Relaxed structures: P63/mmc Nb2AlC(0001) on P3121 GaPO4(10-10)

12 cells of Nb2AlC(0001) on 2 of GaPO4(10-10), with [1-210] along [1-210]; the film is strained by +4.2% and +2.8% in the plane and −3.2% along its normal. The learned potential PET-MAD placed the film on the substrate, for up to three pairs of terminations. DFT then relaxed up to 6 Å on each side of the interface, with the rest of the substrate held and the rest of the film rigid, and the same atoms of each slab alone.

The interface (24 Al, 24 C, 30 Ga, 48 Nb, 120 O and 30 P atoms), relaxed in r2SCAN+rVV10:
276
Lattice="9.6847 0 0 0 11.0317 0 0 0 50.4" pbc="T T F"
O 4.493 2.232 7.106
O 9.335 2.232 7.106
O 2.364 1.399 8.241
O 7.206 1.399 8.241
P 3.863 1.833 8.35
P 8.705 1.833 8.35
O 4.492 0.606 9.139
O 9.335 0.606 9.139
Ga 1.389 0.32 9.223
Ga 6.232 0.32 9.223
O 3.603 8.827 9.423
O 8.446 8.827 9.423
O 3.915 2.981 9.459
O 8.757 2.981 9.459
P 2.81 9.055 10.626
P 7.653 9.055 10.626
O 1.82 10.299 10.572
O 6.662 10.299 10.572
Ga 3.429 2.827 11.136
Ga 8.271 2.827 11.136
O 1.912 7.865 11.052
O 6.754 7.865 11.052
O 1.737 2.086 11.299
O 6.58 2.086 11.299
O 3.676 9.445 11.911
O 8.518 9.445 11.911
O 3.671 4.29 12.116
O 8.513 4.29 12.116
O 4.412 1.424 12.33
O 9.254 1.424 12.33
O 4.296 6.685 12.437
O 9.138 6.685 12.437
Ga 1.127 7.382 12.578
Ga 5.97 7.382 12.578
P 1.09 1.75 12.655
P 5.932 1.75 12.655
P 3.524 5.516 13.029
P 8.367 5.516 13.029
Ga 3.424 10.819 13.003
Ga 8.266 10.819 13.003
O 2.058 5.906 13.212
O 6.9 5.906 13.212
O 1.767 0.549 13.301
O 6.61 0.549 13.301
O 1.188 2.978 13.545
O 6.03 2.978 13.545
O 1.146 8.8 13.763
O 5.988 8.8 13.763
O 4.077 5.123 14.411
O 8.92 5.123 14.411
O 4.194 10.399 14.602
O 9.036 10.399 14.602
Ga 0.229 3.677 14.935
Ga 5.072 3.677 14.935
P 0.236 9.193 14.935
P 5.078 9.193 14.935
O 4.194 7.987 15.268
O 9.036 7.987 15.268
O 4.077 2.231 15.459
O 8.92 2.231 15.459
O 1.139 9.586 16.107
O 5.982 9.586 16.107
O 1.246 4.31 16.303
O 6.089 4.31 16.303
O 2.047 1.446 16.631
O 6.889 1.446 16.631
O 1.823 6.722 16.637
O 6.666 6.722 16.637
P 3.514 1.839 16.827
P 8.356 1.839 16.827
Ga 3.517 7.354 16.833
Ga 8.36 7.354 16.833
Ga 1.096 0 17.23
Ga 5.938 0 17.23
P 1.093 5.516 17.236
P 5.935 5.516 17.236
O 4.245 0.633 17.427
O 9.087 0.633 17.427
O 4.468 5.908 17.432
O 9.31 5.908 17.432
O 3.667 3.044 17.76
O 8.51 3.044 17.76
O 3.561 8.8 17.956
O 8.403 8.8 17.956
O 1.656 5.123 18.604
O 6.498 5.123 18.604
O 1.773 10.399 18.795
O 6.615 10.399 18.795
Ga 2.65 3.677 19.128
Ga 7.493 3.677 19.128
P 2.657 9.193 19.128
P 7.499 9.193 19.128
O 1.773 7.987 19.462
O 6.615 7.987 19.462
O 1.656 2.231 19.652
O 6.498 2.231 19.652
O 3.561 9.586 20.301
O 8.403 9.586 20.301
O 3.667 4.31 20.497
O 8.51 4.31 20.497
O 4.468 1.446 20.825
O 9.31 1.446 20.825
O 4.245 6.722 20.83
O 9.087 6.722 20.83
P 1.093 1.839 21.021
P 5.935 1.839 21.021
Ga 1.096 7.354 21.027
Ga 5.938 7.354 21.027
Ga 3.517 0 21.424
Ga 8.36 0 21.424
P 3.514 5.516 21.43
P 8.356 5.516 21.43
O 1.823 0.633 21.62
O 6.666 0.633 21.62
O 2.047 5.908 21.626
O 6.889 5.908 21.626
O 1.246 3.044 21.953
O 6.089 3.044 21.953
O 1.139 8.8 22.15
O 5.982 8.8 22.15
O 4.077 5.123 22.798
O 8.92 5.123 22.798
O 4.194 10.399 22.989
O 9.036 10.399 22.989
Ga 0.229 3.677 23.322
Ga 5.072 3.677 23.322
P 0.236 9.193 23.322
P 5.078 9.193 23.322
O 4.194 7.987 23.655
O 9.036 7.987 23.655
O 4.077 2.231 23.846
O 8.92 2.231 23.846
O 1.123 9.577 24.52
O 5.975 9.582 24.506
O 6.083 4.317 24.688
O 1.25 4.379 24.65
O 1.762 6.828 24.884
O 6.583 6.773 24.865
O 2.04 1.403 24.982
O 6.91 1.455 25.014
P 3.505 1.784 25.198
P 8.382 1.815 25.227
Ga 3.433 7.526 25.246
Ga 8.235 7.514 25.217
P 1.118 5.612 25.535
P 5.97 5.563 25.554
O 4.263 0.583 25.745
Ga 1.15 10.99 25.727
Ga 5.979 11.03 25.657
O 9.132 0.615 25.796
O 4.429 5.869 25.823
O 9.267 5.908 25.816
O 3.646 2.947 26.181
O 8.554 3.001 26.188
O 8.159 8.82 26.387
O 3.523 8.749 26.515
Ga 3.438 4.539 26.941
O 1.769 5.286 26.879
O 6.648 5.27 26.893
Ga 8.344 4.567 27.022
O 6.738 10.696 27.237
O 2.034 10.627 27.254
P 2.692 9.298 27.749
P 7.491 9.414 27.69
O 1.579 8.334 28.116
O 6.47 8.445 28.259
O 4.122 4.366 28.555
O 9.079 4.487 28.645
O 8.636 9.817 28.586
O 9.053 6.987 28.727
O 4.409 6.843 28.807
O 3.705 9.601 28.841
P 4.119 5.566 29.545
Ga 0.206 8.679 29.55
P 8.932 5.741 29.562
Ga 5.155 8.547 29.706
O 2.788 5.517 30.331
O 7.614 5.629 30.356
O 5.155 5.167 30.628
O 0.311 5.722 30.7
Nb 6.766 4.18 31.997
Nb 2.022 6.817 31.992
Nb 3.574 9.626 32.032
Nb 1.96 1.367 32.089
Nb 5.176 1.364 32.065
Nb 8.386 1.367 32.073
Nb 0.34 4.028 32.147
Nb 3.589 4.137 32.063
Nb 8.319 6.858 32.108
Nb 0.345 9.574 32.087
Nb 6.75 9.626 32.051
Nb 5.187 6.852 32.16
C 0.328 2.197 33.245
C 3.572 2.278 33.205
C 6.778 2.295 33.172
C 1.954 5.023 33.203
C 8.403 5.004 33.213
C 0.338 7.737 33.17
C 3.582 7.798 33.219
C 1.965 10.528 33.176
C 5.16 10.535 33.178
C 8.396 10.526 33.159
C 5.18 5.001 33.293
C 6.747 7.816 33.258
Nb 0.329 0.4 34.403
Nb 3.567 0.414 34.404
Nb 6.79 0.414 34.398
Nb 1.946 3.168 34.423
Nb 5.185 3.166 34.428
Nb 8.391 3.168 34.411
Nb 3.539 5.941 34.431
Nb 6.806 5.937 34.441
Nb 0.343 5.958 34.406
Nb 1.948 8.688 34.391
Nb 5.165 8.723 34.441
Nb 8.399 8.711 34.409
Al 1.944 1.332 36.62
Al 5.173 1.332 36.62
Al 8.401 1.332 36.62
Al 0.33 4.09 36.62
Al 3.558 4.09 36.62
Al 6.787 4.09 36.62
Al 1.944 6.847 36.62
Al 5.173 6.847 36.62
Al 8.401 6.847 36.62
Al 0.33 9.605 36.62
Al 3.558 9.605 36.62
Al 6.787 9.605 36.62
Nb 0.332 0.42 38.789
Nb 3.56 0.42 38.789
Nb 6.788 0.42 38.789
Nb 1.946 3.178 38.789
Nb 5.174 3.178 38.789
Nb 8.402 3.178 38.789
Nb 0.332 5.936 38.789
Nb 3.56 5.936 38.789
Nb 6.788 5.936 38.789
Nb 1.946 8.694 38.789
Nb 5.174 8.694 38.789
Nb 8.402 8.694 38.789
C 0.332 2.26 39.982
C 3.56 2.26 39.982
C 6.788 2.26 39.982
C 1.946 5.018 39.982
C 5.174 5.018 39.982
C 8.402 5.018 39.982
C 0.332 7.776 39.982
C 3.56 7.776 39.982
C 6.788 7.776 39.982
C 1.946 10.534 39.982
C 5.174 10.534 39.982
C 8.402 10.534 39.982
Nb 1.946 1.341 41.179
Nb 5.174 1.341 41.179
Nb 8.402 1.341 41.179
Nb 0.332 4.098 41.179
Nb 3.56 4.098 41.179
Nb 6.788 4.098 41.179
Nb 1.946 6.856 41.179
Nb 5.174 6.856 41.179
Nb 8.402 6.856 41.179
Nb 0.332 9.614 41.179
Nb 3.56 9.614 41.179
Nb 6.788 9.614 41.179
Al 0.338 0.433 43.332
Al 3.567 0.433 43.332
Al 6.795 0.433 43.332
Al 1.952 3.191 43.332
Al 5.181 3.191 43.332
Al 8.409 3.191 43.332
Al 0.338 5.949 43.332
Al 3.567 5.949 43.332
Al 6.795 5.949 43.332
Al 1.952 8.707 43.332
Al 5.181 8.707 43.332
Al 8.409 8.707 43.332

The strained slab of P63/mmc Nb2AlC(0001) alone (24 Al, 24 C and 48 Nb atoms), relaxed in r2SCAN+rVV10:
96
Lattice="9.6847 0 0 0 11.0317 0 0 0 25.6" pbc="T T F"
Nb 1.928 1.377 7.159
Nb 5.156 1.377 7.159
Nb 8.384 1.377 7.159
Nb 0.314 4.135 7.159
Nb 3.542 4.135 7.159
Nb 6.77 4.135 7.159
Nb 1.928 6.893 7.159
Nb 5.156 6.893 7.159
Nb 8.384 6.893 7.159
Nb 0.314 9.651 7.159
Nb 3.542 9.651 7.159
Nb 6.77 9.651 7.159
C 0.314 2.295 8.253
C 3.542 2.295 8.253
C 6.77 2.295 8.253
C 1.928 5.053 8.253
C 5.156 5.053 8.253
C 8.384 5.053 8.253
C 0.314 7.811 8.253
C 3.542 7.81 8.253
C 6.77 7.81 8.253
C 1.928 10.568 8.253
C 5.156 10.569 8.253
C 8.384 10.568 8.253
Nb 0.314 0.456 9.477
Nb 3.542 0.456 9.476
Nb 6.77 0.456 9.477
Nb 1.928 3.214 9.476
Nb 5.156 3.213 9.476
Nb 8.384 3.213 9.477
Nb 0.314 5.971 9.477
Nb 3.542 5.971 9.476
Nb 6.77 5.971 9.477
Nb 1.928 8.729 9.477
Nb 5.156 8.729 9.476
Nb 8.384 8.729 9.477
Al 1.926 1.366 11.69
Al 5.155 1.366 11.69
Al 8.383 1.366 11.69
Al 0.312 4.124 11.69
Al 3.541 4.124 11.69
Al 6.769 4.124 11.69
Al 1.926 6.882 11.69
Al 5.155 6.882 11.69
Al 8.383 6.882 11.69
Al 0.312 9.64 11.69
Al 3.541 9.64 11.69
Al 6.769 9.64 11.69
Nb 0.314 0.454 13.86
Nb 3.542 0.454 13.86
Nb 6.77 0.454 13.86
Nb 1.928 3.212 13.86
Nb 5.156 3.212 13.86
Nb 8.384 3.212 13.86
Nb 0.314 5.97 13.86
Nb 3.542 5.97 13.86
Nb 6.77 5.97 13.86
Nb 1.928 8.728 13.86
Nb 5.156 8.728 13.86
Nb 8.384 8.728 13.86
C 0.314 2.294 15.052
C 3.542 2.294 15.052
C 6.77 2.294 15.052
C 1.928 5.052 15.052
C 5.156 5.052 15.052
C 8.384 5.052 15.052
C 0.314 7.81 15.052
C 3.542 7.81 15.052
C 6.77 7.81 15.052
C 1.928 10.568 15.052
C 5.156 10.568 15.052
C 8.384 10.568 15.052
Nb 1.928 1.375 16.249
Nb 5.156 1.375 16.249
Nb 8.384 1.375 16.249
Nb 0.314 4.133 16.249
Nb 3.542 4.133 16.249
Nb 6.77 4.133 16.249
Nb 1.928 6.891 16.249
Nb 5.156 6.891 16.249
Nb 8.384 6.891 16.249
Nb 0.314 9.649 16.249
Nb 3.542 9.649 16.249
Nb 6.77 9.649 16.249
Al 0.321 0.468 18.402
Al 3.549 0.468 18.402
Al 6.777 0.468 18.402
Al 1.935 3.226 18.402
Al 5.163 3.226 18.402
Al 8.391 3.226 18.402
Al 0.321 5.984 18.402
Al 3.549 5.984 18.402
Al 6.777 5.984 18.402
Al 1.935 8.742 18.402
Al 5.163 8.742 18.402
Al 8.391 8.742 18.402

The interface (24 Al, 24 C, 30 Ga, 48 Nb, 120 O and 30 P atoms), relaxed in r2SCAN+rVV10:
276
Lattice="9.6847 0 0 0 11.0317 0 0 0 50.4" pbc="T T F"
O 4.493 2.232 7.119
O 9.335 2.232 7.119
O 2.364 1.399 8.254
O 7.206 1.399 8.254
P 3.863 1.833 8.363
P 8.705 1.833 8.363
Ga 1.389 0.32 9.236
Ga 6.232 0.32 9.236
O 4.492 0.606 9.152
O 9.335 0.606 9.152
O 3.603 8.827 9.437
O 8.446 8.827 9.437
O 3.915 2.981 9.472
O 8.757 2.981 9.472
P 2.81 9.055 10.639
P 7.653 9.055 10.639
O 1.82 10.299 10.586
O 6.662 10.299 10.586
Ga 3.429 2.827 11.149
Ga 8.271 2.827 11.149
O 1.912 7.865 11.065
O 6.754 7.865 11.065
O 1.737 2.086 11.312
O 6.58 2.086 11.312
O 3.676 9.445 11.925
O 8.518 9.445 11.925
O 3.671 4.29 12.129
O 8.513 4.29 12.129
O 4.412 1.424 12.344
O 9.254 1.424 12.344
O 4.296 6.685 12.451
O 9.138 6.685 12.451
Ga 1.127 7.382 12.591
Ga 5.97 7.382 12.591
P 1.09 1.75 12.668
P 5.932 1.75 12.668
P 3.524 5.516 13.042
P 8.367 5.516 13.042
Ga 3.424 10.819 13.017
Ga 8.266 10.819 13.017
O 2.058 5.906 13.225
O 6.9 5.906 13.225
O 1.767 0.549 13.314
O 6.61 0.549 13.314
O 1.188 2.978 13.558
O 6.03 2.978 13.558
O 1.146 8.8 13.776
O 5.988 8.8 13.776
O 4.077 5.123 14.424
O 8.92 5.123 14.424
O 4.194 10.399 14.615
O 9.036 10.399 14.615
Ga 0.229 3.677 14.948
Ga 5.072 3.677 14.948
P 0.236 9.193 14.948
P 5.078 9.193 14.948
O 4.194 7.987 15.281
O 9.036 7.987 15.281
O 4.077 2.231 15.472
O 8.92 2.231 15.472
O 1.139 9.586 16.12
O 5.982 9.586 16.12
O 1.246 4.31 16.317
O 6.089 4.31 16.317
O 2.047 1.446 16.644
O 6.889 1.446 16.644
O 1.823 6.722 16.65
O 6.666 6.722 16.65
P 3.514 1.839 16.84
P 8.356 1.839 16.84
Ga 3.517 7.354 16.846
Ga 8.36 7.354 16.846
Ga 1.096 0 17.243
Ga 5.938 0 17.243
P 1.093 5.516 17.249
P 5.935 5.516 17.249
O 4.245 0.633 17.44
O 9.087 0.633 17.44
O 4.468 5.908 17.445
O 9.31 5.908 17.445
O 3.667 3.044 17.773
O 8.51 3.044 17.773
O 3.561 8.8 17.969
O 8.403 8.8 17.969
O 1.656 5.123 18.618
O 6.498 5.123 18.618
O 1.773 10.399 18.808
O 6.615 10.399 18.808
Ga 2.65 3.677 19.142
Ga 7.493 3.677 19.142
P 2.657 9.193 19.142
P 7.499 9.193 19.142
O 1.773 7.987 19.475
O 6.615 7.987 19.475
O 1.656 2.231 19.666
O 6.498 2.231 19.666
O 3.561 9.586 20.314
O 8.403 9.586 20.314
O 3.667 4.31 20.51
O 8.51 4.31 20.51
O 4.468 1.446 20.838
O 9.31 1.446 20.838
O 4.245 6.722 20.843
O 9.087 6.722 20.843
P 1.093 1.839 21.034
P 5.935 1.839 21.034
Ga 1.096 7.354 21.04
Ga 5.938 7.354 21.04
Ga 3.517 0 21.437
Ga 8.36 0 21.437
P 3.514 5.516 21.443
P 8.356 5.516 21.443
O 1.823 0.633 21.633
O 6.666 0.633 21.633
O 2.047 5.908 21.639
O 6.889 5.908 21.639
O 1.246 3.044 21.967
O 6.089 3.044 21.967
O 1.139 8.8 22.163
O 5.982 8.8 22.163
O 4.077 5.123 22.811
O 8.92 5.123 22.811
O 4.194 10.399 23.002
O 9.036 10.399 23.002
Ga 0.229 3.677 23.335
Ga 5.072 3.677 23.335
P 0.236 9.193 23.335
P 5.078 9.193 23.335
O 4.194 7.987 23.668
O 9.036 7.987 23.668
O 4.077 2.231 23.859
O 8.92 2.231 23.859
O 1.136 9.58 24.524
O 5.984 9.588 24.518
O 6.107 4.386 24.635
O 1.236 4.364 24.673
O 1.695 6.812 24.911
O 6.544 6.83 24.992
O 2.099 1.407 25.067
O 6.95 1.446 25.084
P 3.566 1.8 25.245
Ga 3.395 7.451 25.196
Ga 8.237 7.523 25.243
P 8.423 1.821 25.26
P 1.063 5.588 25.563
P 5.929 5.566 25.58
Ga 1.197 10.975 25.744
Ga 6.047 10.999 25.723
O 4.346 0.618 25.806
O 9.193 0.63 25.819
O 4.375 5.838 25.84
O 9.209 5.879 25.831
O 3.728 2.992 26.196
O 8.608 3.012 26.217
O 3.549 8.73 26.4
O 8.34 8.83 26.427
O 6.549 5.182 26.915
O 1.697 5.26 26.911
Ga 3.383 4.542 27.014
Ga 8.269 4.555 27.063
O 2.08 10.564 27.269
O 6.888 10.668 27.283
P 2.773 9.227 27.675
P 7.643 9.38 27.733
O 1.681 8.234 28.049
O 6.59 8.395 28.214
O 3.717 4.291 28.721
O 9.062 7.019 28.743
O 3.829 9.454 28.733
O 8.754 9.732 28.703
O 8.67 4.545 28.782
O 4.895 6.496 28.923
Ga 0.41 8.512 29.531
Ga 5.232 8.338 29.568
P 4.258 5.36 29.708
P 8.737 5.847 29.65
O 7.416 6.017 30.403
O 3.104 5.936 30.532
O 5.194 4.539 30.618
O 0.218 5.63 30.611
Al 1.456 8.861 32.039
Al 5.029 3.519 32.138
Al 6.827 5.976 32.123
Al 5.203 8.654 32.09
Al 3.072 0.535 32.187
Al 0.098 0.619 32.232
Al 6.839 0.577 32.2
Al 8.258 9.067 32.236
Al 1.712 3.089 32.258
Al 8.29 3.088 32.287
Al 0.257 6.058 32.317
Al 3.232 6.184 32.279
Nb 3.368 9.709 34.243
Nb 4.987 1.438 34.259
Nb 3.356 4.197 34.305
Nb 6.651 4.192 34.307
Nb 5.016 6.941 34.254
Nb 1.748 7.006 34.325
Nb 8.243 7.012 34.296
Nb 6.612 9.745 34.344
Nb 0.155 4.176 34.368
Nb 0.156 9.77 34.384
Nb 1.73 1.432 34.461
Nb 8.246 1.433 34.469
C 3.394 2.367 35.522
C 6.587 2.369 35.531
C 1.77 5.14 35.527
C 5.001 5.117 35.485
C 8.228 5.147 35.521
C 0.146 7.901 35.543
C 3.401 7.873 35.483
C 6.61 7.878 35.498
C 4.966 10.649 35.485
C 0.152 2.389 35.628
C 1.799 10.616 35.57
C 8.215 10.619 35.601
Nb 3.404 0.519 36.724
Nb 6.576 0.527 36.74
Nb 4.994 3.291 36.702
Nb 6.606 6.049 36.707
Nb 0.155 6.062 36.725
Nb 3.393 6.051 36.705
Nb 1.789 8.796 36.727
Nb 4.99 8.795 36.685
Nb 8.213 8.792 36.742
Nb 0.155 0.517 36.794
Nb 1.78 3.309 36.759
Nb 8.214 3.309 36.761
Al 1.768 1.435 38.905
Al 4.997 1.435 38.905
Al 8.225 1.435 38.905
Al 0.154 4.193 38.905
Al 3.383 4.193 38.905
Al 6.611 4.193 38.905
Al 1.768 6.951 38.905
Al 4.997 6.951 38.905
Al 8.225 6.951 38.905
Al 0.154 9.709 38.905
Al 3.383 9.709 38.905
Al 6.611 9.709 38.905
Nb 0.154 0.524 41.091
Nb 3.382 0.524 41.091
Nb 6.61 0.524 41.091
Nb 1.768 3.282 41.091
Nb 4.996 3.282 41.091
Nb 8.224 3.282 41.091
Nb 0.154 6.04 41.091
Nb 3.382 6.04 41.091
Nb 6.61 6.04 41.091
Nb 1.768 8.798 41.091
Nb 4.996 8.798 41.091
Nb 8.224 8.798 41.091
C 0.152 2.366 42.251
C 3.38 2.366 42.251
C 6.608 2.366 42.251
C 1.766 5.124 42.251
C 4.994 5.124 42.251
C 8.222 5.124 42.251
C 0.152 7.882 42.251
C 3.38 7.882 42.251
C 6.608 7.882 42.251
C 1.766 10.64 42.251
C 4.994 10.64 42.251
C 8.222 10.64 42.251
Nb 1.765 1.45 43.395
Nb 4.993 1.45 43.395
Nb 8.221 1.45 43.395
Nb 0.151 4.208 43.395
Nb 3.379 4.208 43.395
Nb 6.607 4.208 43.395
Nb 1.765 6.966 43.395
Nb 4.993 6.966 43.395
Nb 8.221 6.966 43.395
Nb 0.151 9.724 43.395
Nb 3.379 9.724 43.395
Nb 6.607 9.724 43.395

The strained slab of P63/mmc Nb2AlC(0001) alone (24 Al, 24 C and 48 Nb atoms), relaxed in r2SCAN+rVV10:
96
Lattice="9.6847 0 0 0 11.0317 0 0 0 25.6" pbc="T T F"
Al 0.202 0.527 7.196
Al 3.431 0.527 7.196
Al 6.658 0.527 7.196
Al 1.816 3.286 7.195
Al 5.043 3.287 7.196
Al 8.271 3.286 7.197
Al 0.202 6.043 7.195
Al 3.431 6.043 7.195
Al 6.658 6.043 7.196
Al 1.816 8.802 7.195
Al 5.044 8.802 7.196
Al 8.271 8.802 7.196
Nb 1.81 1.438 9.348
Nb 5.038 1.438 9.348
Nb 8.267 1.438 9.348
Nb 0.196 4.196 9.348
Nb 3.424 4.196 9.349
Nb 6.652 4.196 9.349
Nb 1.81 6.954 9.348
Nb 5.039 6.955 9.348
Nb 8.267 6.953 9.348
Nb 0.196 9.711 9.349
Nb 3.424 9.711 9.348
Nb 6.652 9.712 9.349
C 0.195 2.355 10.547
C 3.423 2.355 10.547
C 6.652 2.355 10.547
C 1.809 5.113 10.547
C 5.037 5.113 10.547
C 8.266 5.113 10.547
C 0.195 7.871 10.547
C 3.424 7.871 10.547
C 6.652 7.871 10.547
C 1.809 10.629 10.547
C 5.037 10.629 10.547
C 8.266 10.629 10.547
Nb 0.197 0.515 11.738
Nb 3.425 0.515 11.738
Nb 6.654 0.515 11.738
Nb 1.811 3.273 11.738
Nb 5.04 3.273 11.738
Nb 8.268 3.273 11.738
Nb 0.198 6.031 11.738
Nb 3.426 6.031 11.738
Nb 6.654 6.031 11.738
Nb 1.812 8.788 11.738
Nb 5.039 8.789 11.738
Nb 8.268 8.788 11.738
Al 1.807 1.426 13.915
Al 5.035 1.426 13.915
Al 8.263 1.426 13.915
Al 0.193 4.184 13.915
Al 3.421 4.184 13.915
Al 6.649 4.184 13.915
Al 1.807 6.942 13.915
Al 5.035 6.942 13.915
Al 8.263 6.942 13.915
Al 0.193 9.7 13.915
Al 3.421 9.7 13.915
Al 6.649 9.7 13.915
Nb 0.192 0.515 16.101
Nb 3.42 0.515 16.101
Nb 6.648 0.515 16.101
Nb 1.806 3.273 16.101
Nb 5.034 3.273 16.101
Nb 8.262 3.273 16.101
Nb 0.192 6.031 16.101
Nb 3.42 6.031 16.101
Nb 6.648 6.031 16.101
Nb 1.806 8.789 16.101
Nb 5.034 8.789 16.101
Nb 8.262 8.789 16.101
C 0.19 2.357 17.261
C 3.418 2.357 17.261
C 6.646 2.357 17.261
C 1.804 5.115 17.261
C 5.032 5.115 17.261
C 8.261 5.115 17.261
C 0.19 7.873 17.261
C 3.418 7.873 17.261
C 6.646 7.873 17.261
C 1.804 10.631 17.261
C 5.032 10.631 17.261
C 8.261 10.631 17.261
Nb 1.803 1.441 18.405
Nb 5.031 1.441 18.405
Nb 8.259 1.441 18.405
Nb 0.189 4.199 18.405
Nb 3.417 4.199 18.405
Nb 6.645 4.199 18.405
Nb 1.803 6.957 18.405
Nb 5.031 6.957 18.405
Nb 8.259 6.957 18.405
Nb 0.189 9.715 18.405
Nb 3.417 9.715 18.405
Nb 6.645 9.715 18.405
